Relaxed point defects in CaZnOS (P63mc)

Each is one defect in a periodic cell, named by the atoms that it adds and removes. Nearby atoms may have rearranged, and its site needn't be the most stable one. Unless it was free, the lattice is the bulk crystal's, which may come from another functional.

P in place of one S atom (Ca14O14PS13Zn14, charge +3), relaxed in r2SCAN:
56
Lattice="-7.5003 -6.4954 0 -9.3753 3.2477 0 0 0 -11.3339" pbc="T T T"
Ca -11.167 -4.458 -11.278
Ca -9.301 -1.165 -11.22
O -9.371 3.136 -10.91
O -13.004 -3.298 -10.675
O -11.21 -0.108 -10.628
O -3.774 -0.097 -10.609
O -7.504 -0.024 -10.6
O -9.066 -3.633 -10.407
O -6.657 -3.352 -9.899
P -8.029 -3.983 -9.212
Zn -7.587 -6.311 -9.012
Zn -13.118 -3.243 -8.779
Zn -11.262 0.111 -8.737
Zn -3.694 0.055 -8.71
Zn -7.556 0.156 -8.706
Zn -5.406 -2.993 -8.486
S -13.137 -1.05 -7.85
S -1.824 -0.968 -7.855
S -7.59 2.377 -7.934
S -11.255 -4.279 -7.765
S -5.668 -0.923 -7.752
S -9.417 -0.837 -7.705
Zn -9.303 -3.072 -7.547
Ca -3.717 -2.149 -5.717
Ca -9.363 1.139 -5.656
Ca -5.583 1.151 -5.673
Ca -14.929 -2.215 -5.588
Ca -11.284 -2.047 -5.562
Ca -9.44 -5.537 -5.538
Ca -7.347 -1.965 -5.483
O -9.268 -3.228 -5.267
O -7.472 -6.45 -4.986
O -5.574 -3.265 -5.03
O -13.054 -3.232 -4.921
O -3.823 -0.063 -4.925
O -11.259 0.086 -4.91
O -7.46 0.16 -4.911
Zn -9.281 -3.287 -3.274
Zn -5.546 -3.294 -3.129
Zn -9.324 3.152 -3.095
Zn -12.988 -3.335 -3.034
Zn -3.825 -0.122 -3.038
Zn -11.215 0.013 -3.024
Zn -7.479 0.076 -3.021
S -9.393 -5.439 -2.338
S -14.89 -2.218 -2.213
S -11.086 -2.232 -2.193
S -7.462 -2.211 -2.241
S -9.361 1.049 -2.104
S -5.582 1.046 -2.057
S -3.776 -2.251 -2.025
Ca -7.487 -4.616 -0.535
Ca -12.87 -1.279 -0.19
Ca -1.884 -1.201 -0.057
Ca -5.676 -1.01 -0.009
Ca -7.44 2.114 -0.027

P in place of one S atom (Ca14O14PS13Zn14, atomic moments summing to 0.6 μB), loosely relaxed in r2SCAN:
56
Lattice="-7.5003 -6.4954 0 -9.3753 3.2477 0 0 0 -11.3339" pbc="T T T"
Ca -7.502 -4.35 -11.317
O -9.388 -3.232 -10.678
O -5.61 -3.234 -10.691
O -9.367 3.207 -10.655
O -13.126 -3.253 -10.634
O -11.265 -0.006 -10.642
O -7.495 -0.017 -10.642
O -3.753 -0.003 -10.642
Zn -9.3 -3.198 -8.78
Zn -5.661 -3.217 -8.802
Zn -7.451 -6.452 -8.745
Zn -13.114 -3.244 -8.734
Zn -11.271 0.018 -8.746
Zn -7.491 -0.003 -8.741
Zn -3.733 -0.005 -8.743
S -11.192 -4.324 -7.84
P -7.506 -4.347 -7.806
S -13.182 -1.071 -7.831
S -9.401 -1.053 -7.823
S -5.618 -1.088 -7.818
S -1.865 -1.076 -7.822
S -7.463 2.141 -7.814
Ca -11.255 -2.175 -5.689
Ca -7.514 -2.185 -5.651
Ca -3.756 -2.178 -5.674
Ca -9.377 1.069 -5.688
Ca -5.631 1.072 -5.677
Ca -9.373 -5.431 -5.633
Ca -15.016 -2.189 -5.643
O -13.119 -3.261 -4.97
O -9.401 -3.254 -4.956
O -5.622 -3.258 -4.96
O -11.253 -0.015 -4.975
O -7.503 -0.005 -4.968
O -3.763 -0.016 -4.966
O -9.381 3.212 -4.944
Zn -9.386 -3.254 -3.058
Zn -5.623 -3.253 -3.06
Zn -13.126 -3.241 -3.069
Zn -11.242 -0.017 -3.075
Zn -7.502 -0.005 -3.068
Zn -3.76 -0.015 -3.065
Zn -9.376 3.234 -3.047
S -7.503 -2.177 -2.151
S -3.743 -2.179 -2.152
S -5.631 1.079 -2.153
S -9.384 -5.425 -2.143
S -15.004 -2.176 -2.143
S -11.259 -2.176 -2.141
S -9.38 1.066 -2.14
Ca -11.257 -4.333 -0.01
Ca -13.121 -1.097 -0.028
Ca -9.381 -1.07 -0.024
Ca -5.621 -1.072 -0.046
Ca -1.876 -1.092 -0.009
Ca -7.495 2.148 -0.01

P in place of one S atom (Ca14O14PS13Zn14, charge +2, atomic moments summing to 0.7 μB), loosely relaxed in r2SCAN:
56
Lattice="-7.5003 -6.4954 0 -9.3753 3.2477 0 0 0 -11.3339" pbc="T T T"
Ca -11.253 -4.365 -11.294
Ca -1.949 -1.174 -11.304
Ca -13.132 -1.144 -11.297
Ca -9.394 -1.117 -11.274
Ca -5.634 -1.119 -11.295
O -9.36 3.164 -10.859
O -13.128 -3.296 -10.584
O -9.356 -3.302 -10.611
O -5.653 -3.305 -10.608
O -11.284 -0.051 -10.579
O -7.508 -0.045 -10.602
O -3.757 -0.029 -10.605
Zn -9.303 3.153 -8.938
Zn -13.16 -3.288 -8.692
Zn -9.379 -3.246 -8.72
Zn -5.594 -3.215 -8.732
Zn -11.28 0.009 -8.691
Zn -7.494 -0.007 -8.711
Zn -3.72 -0.026 -8.712
P -7.523 -4.506 -7.962
S -11.24 -4.351 -7.788
S -13.172 -1.108 -7.78
S -9.397 -1.106 -7.822
S -5.624 -1.102 -7.801
S -1.803 -1.059 -7.792
S -7.532 2.142 -7.745
O -7.487 -4.806 -6.377
Ca -9.37 0.839 -5.77
Ca -11.273 -2.151 -5.718
Ca -3.72 -2.121 -5.727
Ca -5.673 1.022 -5.688
Ca -7.47 -2.289 -5.646
Ca -9.607 -5.257 -5.541
Ca -14.772 -2.055 -5.522
O -7.52 -0.082 -4.97
O -11.267 -0.003 -4.972
O -13.043 -3.332 -4.942
O -5.512 -3.177 -4.908
O -9.45 -3.138 -4.913
O -3.817 -0.026 -4.933
Zn -11.317 -0.06 -3.077
Zn -7.467 -0.056 -3.074
Zn -13.015 -3.355 -3.047
Zn -5.603 -3.181 -3.02
Zn -9.389 -3.139 -3.022
Zn -3.822 -0.098 -3.04
S -9.416 -5.404 -2.261
S -14.962 -2.196 -2.278
Zn -9.385 3.194 -2.298
S -9.389 0.987 -2.206
S -11.271 -2.179 -2.062
S -7.489 -2.188 -2.097
S -3.733 -2.198 -2.062
S -5.639 1.024 -2.1
Ca -7.505 -4.325 -0.05
Ca -7.419 2.066 -0.011

P in place of one S atom (Ca28O28PS27Zn28, charge -1), relaxed in r2SCAN:
112
Lattice="0 12.9908 0 5.6252 3.2477 11.3339 13.1255 -3.2477 0" pbc="T T T"
Ca 9.36 -1.077 0.008
Ca 3.758 2.169 0
Ca 11.249 8.647 0.009
Ca 1.871 11.892 0.002
Ca 13.122 -1.083 0.132
O 3.743 -0.001 0.699
O 7.477 0.009 0.7
O 11.202 0.027 0.69
O 13.129 3.243 0.696
O 1.919 3.273 0.689
O 5.64 3.253 0.692
O 9.367 3.258 0.69
O 3.769 6.502 0.691
O 7.502 6.498 0.699
O 11.247 6.472 0.695
O 1.88 9.719 0.695
O 5.626 9.747 0.698
O 9.373 9.742 0.703
O 13.125 9.691 0.692
Zn 7.48 0.002 2.604
Zn 11.312 -0.038 2.612
Zn 1.808 3.209 2.612
Zn 5.629 3.242 2.597
Zn 13.136 3.225 2.603
Zn 9.377 3.251 2.595
Zn 3.767 6.498 2.595
Zn 7.503 6.494 2.602
Zn 11.244 6.483 2.599
Zn 1.874 9.727 2.599
Zn 5.625 9.743 2.601
Zn 9.386 9.748 2.608
Zn 13.128 9.826 2.614
Zn 3.724 12.993 2.605
P 13.124 -1.079 3.545
S 3.779 2.166 3.513
S 7.505 2.17 3.524
S 11.236 2.188 3.513
S 1.905 5.435 3.511
S 5.636 5.41 3.523
S 9.367 5.41 3.526
S 13.124 5.401 3.518
S 11.239 8.63 3.51
S 3.76 8.657 3.524
S 7.498 8.661 3.521
S 1.879 11.873 3.512
S 5.61 11.907 3.524
S 9.34 11.914 3.511
Ca 9.376 1.076 5.641
Ca 13.127 1.055 5.614
Ca 3.748 4.324 5.641
Ca 11.248 4.313 5.647
Ca 15.008 4.313 5.648
Ca 13.127 7.582 5.635
Ca 7.512 10.835 5.648
Ca 11.272 10.839 5.614
Ca 14.976 10.84 5.614
Ca 5.61 1.092 5.652
Ca 7.503 4.335 5.658
Ca 5.624 7.581 5.659
Ca 9.388 7.578 5.652
Ca 3.739 10.828 5.65
O 11.239 0.008 6.378
O 15.014 0.008 6.38
O 9.369 3.24 6.368
O 13.127 3.237 6.351
O 5.628 3.256 6.372
O 3.759 6.485 6.373
O 7.503 6.502 6.367
O 11.26 6.484 6.358
O 14.994 6.484 6.359
O 9.384 9.745 6.356
O 13.125 9.729 6.376
O 5.629 9.75 6.359
O 3.738 12.994 6.357
O 7.491 12.999 6.363
Zn 13.128 3.239 8.249
Zn 15.009 0.018 8.274
Zn 16.881 3.23 8.277
Zn 5.626 3.256 8.276
Zn 9.362 3.252 8.269
Zn 7.493 6.495 8.272
Zn 11.252 6.494 8.259
Zn 14.999 6.491 8.26
Zn 5.63 9.734 8.263
Zn 9.389 9.746 8.256
Zn 13.135 9.748 8.268
Zn 16.86 9.752 8.257
Zn 7.491 12.991 8.265
Zn 11.25 12.999 8.27
S 13.124 1.085 9.199
S 16.881 1.08 9.219
S 7.497 4.335 9.203
S 11.252 4.327 9.18
S 14.998 4.326 9.179
S 5.624 7.577 9.2
S 9.381 7.58 9.18
S 13.127 7.576 9.189
S 16.875 7.578 9.179
S 7.506 10.823 9.183
S 11.256 10.83 9.193
S 14.999 10.835 9.198
S 5.616 14.072 9.185
S 9.368 14.073 9.195
Ca 11.24 2.169 11.323
Ca 13.129 5.412 11.316
Ca 16.869 5.416 11.33
Ca 7.513 8.664 11.331
Ca 11.257 8.661 11.317
Ca 14.995 8.662 11.313
Ca 5.626 11.899 11.323
Ca 9.383 11.907 11.316
Ca 13.127 11.912 11.33
